Relaxed structures from a DFT study of an adlayer of atomic Al on Al-terminated Al3Ta(110)

They can include metastable forms and reference structures, such as a clean host or a free molecule. Learned potentials proposed many of the starting structures, and made any amorphous part.

A slab (Al67Ta18), relaxed in rev-vdW-DF2 with the first 48 atoms held:
85
Lattice="10.8783 0 0 -2.7196 12.8247 0 0 0 25" pbc="T T F"
Al 1.36 2.138 6
Al 4.079 2.138 6
Al 6.799 2.138 6
Al 9.518 2.138 6
Al -1.36 6.412 6
Al 1.36 6.412 6
Al 4.079 6.412 6
Al 6.799 6.412 6
Al -1.36 10.687 6
Al 1.36 10.687 6
Al 4.079 10.687 6
Al 6.799 10.687 6
Al 0 0 7.36
Ta 2.72 0 7.36
Al 5.439 0 7.36
Ta 8.159 0 7.36
Ta 0 4.275 7.36
Al 2.72 4.275 7.36
Ta 5.439 4.275 7.36
Al 8.159 4.275 7.36
Al 0 8.55 7.36
Ta 2.72 8.55 7.36
Al 5.439 8.55 7.36
Ta 8.159 8.55 7.36
Al 1.36 2.138 8.72
Al 4.079 2.138 8.72
Al 6.799 2.138 8.72
Al 9.518 2.138 8.72
Al -1.36 6.412 8.72
Al 1.36 6.412 8.72
Al 4.079 6.412 8.72
Al 6.799 6.412 8.72
Al -1.36 10.687 8.72
Al 1.36 10.687 8.72
Al 4.079 10.687 8.72
Al 6.799 10.687 8.72
Ta 0 0 10.079
Al 2.72 0 10.079
Ta 5.439 0 10.079
Al 8.159 0 10.079
Al 0 4.275 10.079
Ta 2.72 4.275 10.079
Al 5.439 4.275 10.079
Ta 8.159 4.275 10.079
Ta 0 8.55 10.079
Al 2.72 8.55 10.079
Ta 5.439 8.55 10.079
Al 8.159 8.55 10.079
Al 1.365 2.142 11.419
Al 4.081 2.134 11.416
Al 6.797 2.134 11.416
Al 9.514 2.142 11.421
Al -1.36 6.412 11.418
Al 1.358 6.411 11.415
Al 4.079 6.412 11.412
Al 6.8 6.414 11.415
Al -1.355 10.683 11.42
Al 1.362 10.69 11.416
Al 4.078 10.691 11.417
Al 6.794 10.683 11.42
Al 0 0 12.757
Ta 2.719 0 12.793
Ta 8.159 0.001 12.793
Ta 0.001 4.266 12.79
Ta 5.438 4.28 12.792
Ta 2.72 8.545 12.792
Ta 8.158 8.559 12.79
Al 5.439 0 13.026
Al 2.722 4.279 13.007
Al 8.156 4.285 13.007
Al 0.002 8.54 13.006
Al 5.437 8.546 13.007
Al 1.347 2.138 14.101
Al 4.09 2.138 14.058
Al 6.79 2.139 14.058
Al 9.531 2.139 14.101
Al -1.36 6.412 14.066
Al 1.35 6.407 14.058
Al 4.079 6.412 14.052
Al 6.808 6.418 14.058
Al -1.373 10.685 14.099
Al 1.369 10.685 14.058
Al 4.069 10.687 14.058
Al 6.812 10.688 14.103
Al 0.002 0.003 15.423

A slab (Al69Ta18), relaxed in rev-vdW-DF2 with the first 48 atoms held:
87
Lattice="10.8783 0 0 -2.7196 12.8247 0 0 0 25" pbc="T T F"
Al 1.36 2.138 6
Al 4.079 2.138 6
Al 6.799 2.138 6
Al 9.518 2.138 6
Al -1.36 6.412 6
Al 1.36 6.412 6
Al 4.079 6.412 6
Al 6.799 6.412 6
Al -1.36 10.687 6
Al 1.36 10.687 6
Al 4.079 10.687 6
Al 6.799 10.687 6
Al 0 0 7.36
Ta 2.72 0 7.36
Al 5.439 0 7.36
Ta 8.159 0 7.36
Ta 0 4.275 7.36
Al 2.72 4.275 7.36
Ta 5.439 4.275 7.36
Al 8.159 4.275 7.36
Al 0 8.55 7.36
Ta 2.72 8.55 7.36
Al 5.439 8.55 7.36
Ta 8.159 8.55 7.36
Al 1.36 2.138 8.72
Al 4.079 2.138 8.72
Al 6.799 2.138 8.72
Al 9.518 2.138 8.72
Al -1.36 6.412 8.72
Al 1.36 6.412 8.72
Al 4.079 6.412 8.72
Al 6.799 6.412 8.72
Al -1.36 10.687 8.72
Al 1.36 10.687 8.72
Al 4.079 10.687 8.72
Al 6.799 10.687 8.72
Ta 0 0 10.079
Al 2.72 0 10.079
Ta 5.439 0 10.079
Al 8.159 0 10.079
Al 0 4.275 10.079
Ta 2.72 4.275 10.079
Al 5.439 4.275 10.079
Ta 8.159 4.275 10.079
Ta 0 8.55 10.079
Al 2.72 8.55 10.079
Ta 5.439 8.55 10.079
Al 8.159 8.55 10.079
Al 1.36 2.139 11.422
Al 4.079 2.137 11.423
Al 6.798 2.136 11.422
Al 9.518 2.138 11.42
Al 1.361 6.411 11.425
Al 4.078 6.412 11.425
Al 6.805 6.415 11.435
Al 9.513 6.414 11.435
Al -1.365 10.684 11.432
Al 1.361 10.688 11.425
Al 4.078 10.688 11.424
Al 6.803 10.686 11.432
Ta 2.719 8.55 12.734
Ta 8.159 8.552 12.739
Ta 0.003 4.282 12.796
Ta 5.436 4.282 12.798
Al 0.012 8.548 12.779
Al 5.427 8.546 12.779
Ta 0.004 12.817 12.798
Ta 5.436 12.817 12.797
Al 0 0.007 13.033
Al 5.439 0.011 13.025
Al 2.719 4.264 13.025
Al 8.159 4.266 13.029
Al 1.355 2.136 14.073
Al 4.079 2.137 14.071
Al 6.803 2.139 14.073
Al 9.519 2.138 14.072
Al -1.357 6.405 14.148
Al 1.342 6.431 14.112
Al 4.098 6.429 14.113
Al 6.796 6.405 14.145
Al -1.355 10.688 14.136
Al 1.34 10.669 14.111
Al 4.099 10.667 14.111
Al 6.796 10.688 14.139
Al 5.514 8.546 15.482
Al -0.074 8.55 15.482
Al 8.159 8.513 15.771

A slab (Al69Ta18), relaxed in rev-vdW-DF2 with the first 48 atoms held:
87
Lattice="10.8783 0 0 -2.7196 12.8247 0 0 0 25" pbc="T T F"
Al 1.36 2.138 6
Al 4.079 2.138 6
Al 6.799 2.138 6
Al 9.518 2.138 6
Al -1.36 6.412 6
Al 1.36 6.412 6
Al 4.079 6.412 6
Al 6.799 6.412 6
Al -1.36 10.687 6
Al 1.36 10.687 6
Al 4.079 10.687 6
Al 6.799 10.687 6
Al 0 0 7.36
Ta 2.72 0 7.36
Al 5.439 0 7.36
Ta 8.159 0 7.36
Ta 0 4.275 7.36
Al 2.72 4.275 7.36
Ta 5.439 4.275 7.36
Al 8.159 4.275 7.36
Al 0 8.55 7.36
Ta 2.72 8.55 7.36
Al 5.439 8.55 7.36
Ta 8.159 8.55 7.36
Al 1.36 2.138 8.72
Al 4.079 2.138 8.72
Al 6.799 2.138 8.72
Al 9.518 2.138 8.72
Al -1.36 6.412 8.72
Al 1.36 6.412 8.72
Al 4.079 6.412 8.72
Al 6.799 6.412 8.72
Al -1.36 10.687 8.72
Al 1.36 10.687 8.72
Al 4.079 10.687 8.72
Al 6.799 10.687 8.72
Ta 0 0 10.079
Al 2.72 0 10.079
Ta 5.439 0 10.079
Al 8.159 0 10.079
Al 0 4.275 10.079
Ta 2.72 4.275 10.079
Al 5.439 4.275 10.079
Ta 8.159 4.275 10.079
Ta 0 8.55 10.079
Al 2.72 8.55 10.079
Ta 5.439 8.55 10.079
Al 8.159 8.55 10.079
Al 1.356 2.138 11.427
Al 4.082 2.136 11.427
Al 6.796 2.137 11.427
Al 9.523 2.14 11.426
Al 1.36 6.406 11.438
Al 4.083 6.417 11.432
Al 6.796 6.418 11.433
Al 9.518 6.408 11.437
Al -1.364 10.694 11.427
Al 1.366 10.694 11.428
Al 4.081 10.681 11.423
Al 6.798 10.682 11.423
Ta 2.72 0.001 12.792
Ta 8.158 0.013 12.795
Ta -0.001 4.288 12.788
Al 2.724 4.259 12.77
Ta 5.44 4.273 12.779
Al 8.154 4.269 12.769
Ta 2.716 8.535 12.799
Ta 8.164 8.538 12.798
Al 0.001 8.581 12.766
Al 5.439 8.565 13.041
Al 2.722 12.814 13.029
Al 8.156 12.817 13.028
Al 1.374 2.138 14.119
Al 4.058 2.132 14.117
Al 6.816 2.14 14.116
Al 9.508 2.149 14.115
Al 4.069 6.408 14.121
Al 6.809 6.409 14.124
Al -1.349 10.686 14.119
Al 1.348 10.688 14.122
Al 4.088 10.689 14.073
Al 6.79 10.689 14.075
Al -1.359 6.413 14.171
Al 1.36 6.413 14.171
Al 2.71 4.27 15.455
Al 8.166 4.271 15.457
Al -0.002 8.559 15.454

A slab (Al69Ta18), relaxed in rev-vdW-DF2 with the first 48 atoms held:
87
Lattice="10.8783 0 0 -2.7196 12.8247 0 0 0 25" pbc="T T F"
Al 1.36 2.138 6
Al 4.079 2.138 6
Al 6.799 2.138 6
Al 9.518 2.138 6
Al -1.36 6.412 6
Al 1.36 6.412 6
Al 4.079 6.412 6
Al 6.799 6.412 6
Al -1.36 10.687 6
Al 1.36 10.687 6
Al 4.079 10.687 6
Al 6.799 10.687 6
Al 0 0 7.36
Ta 2.72 0 7.36
Al 5.439 0 7.36
Ta 8.159 0 7.36
Ta 0 4.275 7.36
Al 2.72 4.275 7.36
Ta 5.439 4.275 7.36
Al 8.159 4.275 7.36
Al 0 8.55 7.36
Ta 2.72 8.55 7.36
Al 5.439 8.55 7.36
Ta 8.159 8.55 7.36
Al 1.36 2.138 8.72
Al 4.079 2.138 8.72
Al 6.799 2.138 8.72
Al 9.518 2.138 8.72
Al -1.36 6.412 8.72
Al 1.36 6.412 8.72
Al 4.079 6.412 8.72
Al 6.799 6.412 8.72
Al -1.36 10.687 8.72
Al 1.36 10.687 8.72
Al 4.079 10.687 8.72
Al 6.799 10.687 8.72
Ta 0 0 10.079
Al 2.72 0 10.079
Ta 5.439 0 10.079
Al 8.159 0 10.079
Al 0 4.275 10.079
Ta 2.72 4.275 10.079
Al 5.439 4.275 10.079
Ta 8.159 4.275 10.079
Ta 0 8.55 10.079
Al 2.72 8.55 10.079
Ta 5.439 8.55 10.079
Al 8.159 8.55 10.079
Al 1.365 2.148 11.431
Al 4.077 2.136 11.425
Al 6.793 2.128 11.43
Al 9.518 2.139 11.436
Al -1.36 6.412 11.436
Al 1.363 6.399 11.431
Al 4.079 6.412 11.422
Al 6.795 6.426 11.431
Al -1.36 10.686 11.436
Al 1.366 10.697 11.43
Al 4.081 10.689 11.425
Al 6.793 10.677 11.431
Al 0 0 12.766
Ta 8.16 0.012 12.791
Ta -0.009 4.274 12.794
Ta 5.439 4.276 12.792
Al 8.15 4.282 12.765
Al 0.009 8.544 12.765
Ta 2.719 8.549 12.792
Ta 8.167 8.552 12.794
Ta -0.002 12.813 12.791
Al 5.439 0.001 13.042
Al 2.721 4.27 13.041
Al 5.437 8.556 13.042
Al 1.35 2.135 14.12
Al 4.071 2.131 14.075
Al 6.809 2.144 14.117
Al 1.345 6.409 14.117
Al 4.079 6.413 14.071
Al 6.813 6.417 14.117
Al 1.349 10.682 14.117
Al 4.088 10.695 14.075
Al 6.808 10.69 14.12
Al 9.522 2.145 14.17
Al -1.36 6.413 14.173
Al -1.364 10.681 14.17
Al 0 0.002 15.452
Al 8.182 4.277 15.453
Al -0.024 8.55 15.453

A slab (Al69Ta18), relaxed in rev-vdW-DF2 with the first 48 atoms held:
87
Lattice="10.8783 0 0 -2.7196 12.8247 0 0 0 25" pbc="T T F"
Al 1.36 2.138 6
Al 4.079 2.138 6
Al 6.799 2.138 6
Al 9.518 2.138 6
Al -1.36 6.412 6
Al 1.36 6.412 6
Al 4.079 6.412 6
Al 6.799 6.412 6
Al -1.36 10.687 6
Al 1.36 10.687 6
Al 4.079 10.687 6
Al 6.799 10.687 6
Al 0 0 7.36
Ta 2.72 0 7.36
Al 5.439 0 7.36
Ta 8.159 0 7.36
Ta 0 4.275 7.36
Al 2.72 4.275 7.36
Ta 5.439 4.275 7.36
Al 8.159 4.275 7.36
Al 0 8.55 7.36
Ta 2.72 8.55 7.36
Al 5.439 8.55 7.36
Ta 8.159 8.55 7.36
Al 1.36 2.138 8.72
Al 4.079 2.138 8.72
Al 6.799 2.138 8.72
Al 9.518 2.138 8.72
Al -1.36 6.412 8.72
Al 1.36 6.412 8.72
Al 4.079 6.412 8.72
Al 6.799 6.412 8.72
Al -1.36 10.687 8.72
Al 1.36 10.687 8.72
Al 4.079 10.687 8.72
Al 6.799 10.687 8.72
Ta 0 0 10.079
Al 2.72 0 10.079
Ta 5.439 0 10.079
Al 8.159 0 10.079
Al 0 4.275 10.079
Ta 2.72 4.275 10.079
Al 5.439 4.275 10.079
Ta 8.159 4.275 10.079
Ta 0 8.55 10.079
Al 2.72 8.55 10.079
Ta 5.439 8.55 10.079
Al 8.159 8.55 10.079
Al 1.361 2.138 11.42
Al 6.803 2.135 11.421
Al 9.525 2.127 11.43
Al 4.078 2.152 11.447
Al -1.352 6.418 11.426
Al 1.362 6.413 11.417
Al 6.794 6.413 11.426
Al -1.367 10.691 11.42
Al 1.347 10.682 11.426
Al 4.079 10.679 11.423
Al 6.796 10.69 11.42
Al 4.085 6.405 11.451
Ta 5.459 4.248 12.725
Ta 2.704 0.003 12.79
Ta 8.155 0.001 12.782
Ta 0.015 4.277 12.787
Al 8.174 4.286 12.789
Ta 8.158 8.543 12.786
Ta 2.702 8.567 12.792
Al 2.708 12.812 12.766
Al 2.734 4.303 12.995
Al 5.429 8.547 13.03
Al -0.011 8.552 13.029
Al 8.151 12.818 13.035
Al 1.345 2.143 14.078
Al 6.783 2.104 14.122
Al 9.483 2.152 14.117
Al 1.352 6.42 14.081
Al 6.77 6.426 14.106
Al 9.475 6.401 14.117
Al -1.383 10.682 14.066
Al 1.361 10.699 14.117
Al 4.068 10.7 14.11
Al 6.797 10.684 14.068
Al 4.047 2.117 14.182
Al 4.043 6.468 14.175
Al 5.422 0.002 15.463
Al 7.76 4.269 15.48
Al 4.959 4.323 15.601

A slab (Al72Ta18), relaxed in rev-vdW-DF2 with the first 48 atoms held:
90
Lattice="10.8783 0 0 -2.7196 12.8247 0 0 0 25" pbc="T T F"
Al 1.36 2.138 6
Al 4.079 2.138 6
Al 6.799 2.138 6
Al 9.518 2.138 6
Al -1.36 6.412 6
Al 1.36 6.412 6
Al 4.079 6.412 6
Al 6.799 6.412 6
Al -1.36 10.687 6
Al 1.36 10.687 6
Al 4.079 10.687 6
Al 6.799 10.687 6
Al 0 0 7.36
Ta 2.72 0 7.36
Al 5.439 0 7.36
Ta 8.159 0 7.36
Ta 0 4.275 7.36
Al 2.72 4.275 7.36
Ta 5.439 4.275 7.36
Al 8.159 4.275 7.36
Al 0 8.55 7.36
Ta 2.72 8.55 7.36
Al 5.439 8.55 7.36
Ta 8.159 8.55 7.36
Al 1.36 2.138 8.72
Al 4.079 2.138 8.72
Al 6.799 2.138 8.72
Al 9.518 2.138 8.72
Al -1.36 6.412 8.72
Al 1.36 6.412 8.72
Al 4.079 6.412 8.72
Al 6.799 6.412 8.72
Al -1.36 10.687 8.72
Al 1.36 10.687 8.72
Al 4.079 10.687 8.72
Al 6.799 10.687 8.72
Ta 0 0 10.079
Al 2.72 0 10.079
Ta 5.439 0 10.079
Al 8.159 0 10.079
Al 0 4.275 10.079
Ta 2.72 4.275 10.079
Al 5.439 4.275 10.079
Ta 8.159 4.275 10.079
Ta 0 8.55 10.079
Al 2.72 8.55 10.079
Ta 5.439 8.55 10.079
Al 8.159 8.55 10.079
Al 1.36 2.138 11.442
Al 4.085 2.124 11.436
Al 6.799 2.138 11.429
Al 9.513 2.151 11.436
Al 1.361 6.411 11.43
Al 4.081 6.412 11.432
Al 6.807 6.407 11.441
Al 9.51 6.406 11.441
Al -1.361 10.689 11.43
Al 1.368 10.694 11.441
Al 4.071 10.692 11.441
Al 6.798 10.688 11.432
Ta 2.718 8.52 12.697
Ta 8.158 8.58 12.697
Ta 2.714 0.009 12.816
Al 10.874 0.005 12.768
Ta 0.003 4.266 12.817
Al 2.723 4.272 12.768
Ta 5.437 4.284 12.806
Ta 5.439 12.815 12.806
Al -0.001 8.55 12.853
Al 5.438 8.55 12.856
Al 5.44 -0.001 13.073
Al 8.156 4.276 13.073
Al 4.072 2.146 14.136
Al 6.797 2.137 14.086
Al 9.523 2.129 14.136
Al 1.359 2.137 14.201
Al -1.358 6.434 14.154
Al 1.349 6.428 14.151
Al 4.084 6.436 14.159
Al 6.802 6.441 14.155
Al -1.351 10.672 14.151
Al 1.356 10.666 14.154
Al 4.074 10.659 14.155
Al 6.792 10.663 14.159
Al 2.71 4.295 15.463
Al -2.715 12.804 15.463
Al 8.155 8.511 15.616
Al 2.719 8.591 15.616
Al -0.002 8.549 15.702
Al 5.437 8.549 15.714

A slab (Al72Ta18), relaxed in rev-vdW-DF2 with the first 48 atoms held:
90
Lattice="10.8783 0 0 -2.7196 12.8247 0 0 0 25" pbc="T T F"
Al 1.36 2.138 6
Al 4.079 2.138 6
Al 6.799 2.138 6
Al 9.518 2.138 6
Al -1.36 6.412 6
Al 1.36 6.412 6
Al 4.079 6.412 6
Al 6.799 6.412 6
Al -1.36 10.687 6
Al 1.36 10.687 6
Al 4.079 10.687 6
Al 6.799 10.687 6
Al 0 0 7.36
Ta 2.72 0 7.36
Al 5.439 0 7.36
Ta 8.159 0 7.36
Ta 0 4.275 7.36
Al 2.72 4.275 7.36
Ta 5.439 4.275 7.36
Al 8.159 4.275 7.36
Al 0 8.55 7.36
Ta 2.72 8.55 7.36
Al 5.439 8.55 7.36
Ta 8.159 8.55 7.36
Al 1.36 2.138 8.72
Al 4.079 2.138 8.72
Al 6.799 2.138 8.72
Al 9.518 2.138 8.72
Al -1.36 6.412 8.72
Al 1.36 6.412 8.72
Al 4.079 6.412 8.72
Al 6.799 6.412 8.72
Al -1.36 10.687 8.72
Al 1.36 10.687 8.72
Al 4.079 10.687 8.72
Al 6.799 10.687 8.72
Ta 0 0 10.079
Al 2.72 0 10.079
Ta 5.439 0 10.079
Al 8.159 0 10.079
Al 0 4.275 10.079
Ta 2.72 4.275 10.079
Al 5.439 4.275 10.079
Ta 8.159 4.275 10.079
Ta 0 8.55 10.079
Al 2.72 8.55 10.079
Ta 5.439 8.55 10.079
Al 8.159 8.55 10.079
Al 1.357 2.139 11.432
Al 4.082 2.139 11.432
Al 6.796 2.139 11.432
Al 9.521 2.139 11.432
Al -1.36 6.412 11.43
Al 1.36 6.411 11.43
Al 4.079 6.412 11.43
Al 6.799 6.411 11.43
Al -1.369 10.691 11.447
Al 1.368 10.691 11.447
Al 4.07 10.691 11.447
Al 6.807 10.691 11.447
Ta 2.718 8.514 12.696
Ta 8.158 8.514 12.696
Ta 2.718 0.012 12.81
Ta 8.157 0.012 12.81
Ta -0.001 4.287 12.804
Al 2.719 4.268 12.771
Ta 5.438 4.287 12.804
Al 8.158 4.268 12.771
Al -0.001 8.601 12.856
Al 5.438 8.601 12.856
Al 2.719 12.822 13.061
Al 8.158 12.822 13.061
Al 1.375 2.15 14.134
Al 6.814 2.15 14.134
Al 4.062 2.151 14.133
Al 9.501 2.151 14.133
Al -1.357 6.455 14.152
Al 1.355 6.455 14.15
Al 4.082 6.455 14.152
Al 6.794 6.455 14.15
Al -1.36 10.695 14.175
Al 1.358 10.695 14.174
Al 4.079 10.695 14.175
Al 6.797 10.695 14.174
Al 2.716 4.303 15.459
Al 8.155 4.304 15.459
Al 2.72 8.705 15.621
Al 8.159 8.705 15.621
Al 0.001 8.598 15.701
Al 5.44 8.597 15.701

A slab (Al72Ta18), relaxed in rev-vdW-DF2 with the first 48 atoms held:
90
Lattice="10.8783 0 0 -2.7196 12.8247 0 0 0 25" pbc="T T F"
Al 1.36 2.138 6
Al 4.079 2.138 6
Al 6.799 2.138 6
Al 9.518 2.138 6
Al -1.36 6.412 6
Al 1.36 6.412 6
Al 4.079 6.412 6
Al 6.799 6.412 6
Al -1.36 10.687 6
Al 1.36 10.687 6
Al 4.079 10.687 6
Al 6.799 10.687 6
Al 0 0 7.36
Ta 2.72 0 7.36
Al 5.439 0 7.36
Ta 8.159 0 7.36
Ta 0 4.275 7.36
Al 2.72 4.275 7.36
Ta 5.439 4.275 7.36
Al 8.159 4.275 7.36
Al 0 8.55 7.36
Ta 2.72 8.55 7.36
Al 5.439 8.55 7.36
Ta 8.159 8.55 7.36
Al 1.36 2.138 8.72
Al 4.079 2.138 8.72
Al 6.799 2.138 8.72
Al 9.518 2.138 8.72
Al -1.36 6.412 8.72
Al 1.36 6.412 8.72
Al 4.079 6.412 8.72
Al 6.799 6.412 8.72
Al -1.36 10.687 8.72
Al 1.36 10.687 8.72
Al 4.079 10.687 8.72
Al 6.799 10.687 8.72
Ta 0 0 10.079
Al 2.72 0 10.079
Ta 5.439 0 10.079
Al 8.159 0 10.079
Al 0 4.275 10.079
Ta 2.72 4.275 10.079
Al 5.439 4.275 10.079
Ta 8.159 4.275 10.079
Ta 0 8.55 10.079
Al 2.72 8.55 10.079
Ta 5.439 8.55 10.079
Al 8.159 8.55 10.079
Al 1.363 2.14 11.424
Al 6.795 2.132 11.434
Al 9.526 2.13 11.432
Al -1.357 6.41 11.439
Al 1.369 6.407 11.422
Al 4.074 6.408 11.443
Al 6.799 6.415 11.419
Al -1.372 10.689 11.439
Al 1.357 10.694 11.431
Al 4.066 10.693 11.434
Al 6.802 10.692 11.438
Al 4.083 2.146 11.459
Ta 5.455 4.297 12.741
Ta 2.698 8.544 12.67
Ta 8.155 8.525 12.693
Ta 8.158 -0.001 12.807
Ta 0.016 4.279 12.792
Al 8.173 4.259 12.801
Al 5.421 8.572 12.849
Ta -0.016 12.82 12.808
Al -0.006 8.56 12.851
Al 2.735 4.262 13.007
Al 5.428 -0.001 13.082
Al 8.151 12.822 13.066
Al 1.347 2.144 14.093
Al 6.79 2.127 14.128
Al 9.487 2.157 14.133
Al 1.333 6.452 14.128
Al 6.773 6.47 14.113
Al -1.368 10.664 14.147
Al 1.346 10.661 14.128
Al 4.07 10.656 14.141
Al 6.78 10.672 14.146
Al 4.051 2.104 14.185
Al 9.495 6.398 14.177
Al 4.046 6.482 14.196
Al 7.766 4.325 15.512
Al 4.993 4.281 15.608
Al 2.697 8.595 15.629
Al 8.136 8.589 15.599
Al -0.031 8.524 15.693
Al 5.418 8.505 15.708

A slab (Al72Ta18), relaxed in rev-vdW-DF2 with the first 48 atoms held:
90
Lattice="10.8783 0 0 -2.7196 12.8247 0 0 0 25" pbc="T T F"
Al 1.36 2.138 6
Al 4.079 2.138 6
Al 6.799 2.138 6
Al 9.518 2.138 6
Al -1.36 6.412 6
Al 1.36 6.412 6
Al 4.079 6.412 6
Al 6.799 6.412 6
Al -1.36 10.687 6
Al 1.36 10.687 6
Al 4.079 10.687 6
Al 6.799 10.687 6
Al 0 0 7.36
Ta 2.72 0 7.36
Al 5.439 0 7.36
Ta 8.159 0 7.36
Ta 0 4.275 7.36
Al 2.72 4.275 7.36
Ta 5.439 4.275 7.36
Al 8.159 4.275 7.36
Al 0 8.55 7.36
Ta 2.72 8.55 7.36
Al 5.439 8.55 7.36
Ta 8.159 8.55 7.36
Al 1.36 2.138 8.72
Al 4.079 2.138 8.72
Al 6.799 2.138 8.72
Al 9.518 2.138 8.72
Al -1.36 6.412 8.72
Al 1.36 6.412 8.72
Al 4.079 6.412 8.72
Al 6.799 6.412 8.72
Al -1.36 10.687 8.72
Al 1.36 10.687 8.72
Al 4.079 10.687 8.72
Al 6.799 10.687 8.72
Ta 0 0 10.079
Al 2.72 0 10.079
Ta 5.439 0 10.079
Al 8.159 0 10.079
Al 0 4.275 10.079
Ta 2.72 4.275 10.079
Al 5.439 4.275 10.079
Ta 8.159 4.275 10.079
Ta 0 8.55 10.079
Al 2.72 8.55 10.079
Ta 5.439 8.55 10.079
Al 8.159 8.55 10.079
Al 4.081 2.133 11.431
Al 6.8 2.134 11.432
Al -1.359 6.414 11.435
Al 1.359 6.412 11.434
Al 4.077 6.41 11.435
Al 6.798 6.413 11.428
Al -1.362 10.692 11.431
Al 6.797 10.691 11.432
Al 1.351 2.137 11.453
Al 9.527 2.139 11.454
Al 1.368 10.688 11.453
Al 4.07 10.686 11.454
Ta 5.446 4.297 12.747
Ta 8.15 8.529 12.748
Ta 2.719 0 12.801
Ta 8.158 0 12.801
Al 2.738 4.228 12.791
Al 8.146 4.234 12.785
Ta -0.005 4.312 12.796
Ta 2.723 8.513 12.796
Al -0.02 8.596 12.791
Al 5.45 8.591 12.785
Al 5.438 0.014 13.055
Al 8.159 12.811 13.054
Al 4.072 2.16 14.136
Al 6.808 2.155 14.134
Al -1.355 10.666 14.136
Al 6.788 10.671 14.135
Al 1.369 2.09 14.197
Al 9.514 2.1 14.189
Al 1.359 6.413 14.15
Al 4.075 6.365 14.168
Al 6.798 6.413 14.16
Al -1.358 6.461 14.169
Al 1.349 10.734 14.196
Al 4.082 10.725 14.188
Al 2.625 4.282 15.517
Al 8.236 4.291 15.493
Al 0.091 8.544 15.518
Al 5.36 8.535 15.494
Al -0.008 4.093 15.745
Al 2.725 8.727 15.744

A slab (Al75Ta18), relaxed in rev-vdW-DF2 with the first 48 atoms held:
93
Lattice="10.8783 0 0 -2.7196 12.8247 0 0 0 25" pbc="T T F"
Al 1.36 2.138 6
Al 4.079 2.138 6
Al 6.799 2.138 6
Al 9.518 2.138 6
Al -1.36 6.412 6
Al 1.36 6.412 6
Al 4.079 6.412 6
Al 6.799 6.412 6
Al -1.36 10.687 6
Al 1.36 10.687 6
Al 4.079 10.687 6
Al 6.799 10.687 6
Al 0 0 7.36
Ta 2.72 0 7.36
Al 5.439 0 7.36
Ta 8.159 0 7.36
Ta 0 4.275 7.36
Al 2.72 4.275 7.36
Ta 5.439 4.275 7.36
Al 8.159 4.275 7.36
Al 0 8.55 7.36
Ta 2.72 8.55 7.36
Al 5.439 8.55 7.36
Ta 8.159 8.55 7.36
Al 1.36 2.138 8.72
Al 4.079 2.138 8.72
Al 6.799 2.138 8.72
Al 9.518 2.138 8.72
Al -1.36 6.412 8.72
Al 1.36 6.412 8.72
Al 4.079 6.412 8.72
Al 6.799 6.412 8.72
Al -1.36 10.687 8.72
Al 1.36 10.687 8.72
Al 4.079 10.687 8.72
Al 6.799 10.687 8.72
Ta 0 0 10.079
Al 2.72 0 10.079
Ta 5.439 0 10.079
Al 8.159 0 10.079
Al 0 4.275 10.079
Ta 2.72 4.275 10.079
Al 5.439 4.275 10.079
Ta 8.159 4.275 10.079
Ta 0 8.55 10.079
Al 2.72 8.55 10.079
Ta 5.439 8.55 10.079
Al 8.159 8.55 10.079
Al 1.362 2.139 11.437
Al 4.089 2.13 11.447
Al 6.79 2.13 11.446
Al 9.518 2.14 11.438
Al -1.36 6.412 11.437
Al 1.361 6.405 11.434
Al 4.079 6.412 11.431
Al 6.798 6.42 11.434
Al -1.359 10.685 11.437
Al 1.369 10.695 11.446
Al 4.07 10.695 11.447
Al 6.797 10.686 11.437
Ta -0.002 4.265 12.749
Ta 5.445 4.302 12.706
Ta 2.715 8.523 12.706
Ta 8.161 8.56 12.749
Al 0.002 0 12.758
Ta 8.165 0.002 12.841
Ta -0.004 12.823 12.84
Al 2.734 4.277 12.863
Al 8.147 4.278 12.861
Al 0.013 8.547 12.861
Al 5.425 8.547 12.863
Al 5.44 0 13.114
Al 1.377 2.152 14.181
Al 4.083 2.164 14.179
Al 6.795 2.166 14.175
Al 9.503 2.157 14.176
Al -1.361 6.412 14.185
Al 1.363 6.419 14.178
Al 4.079 6.412 14.187
Al 6.794 6.405 14.178
Al -1.346 10.67 14.176
Al 1.363 10.659 14.175
Al 4.074 10.661 14.178
Al 6.78 10.671 14.18
Al 10.871 0.001 15.441
Al 5.443 4.246 15.62
Al 0.005 4.298 15.642
Al 8.156 8.526 15.642
Al 2.717 8.577 15.62
Al 2.724 4.336 15.708
Al 8.162 4.341 15.707
Al -0.004 8.483 15.708
Al 5.435 8.489 15.708
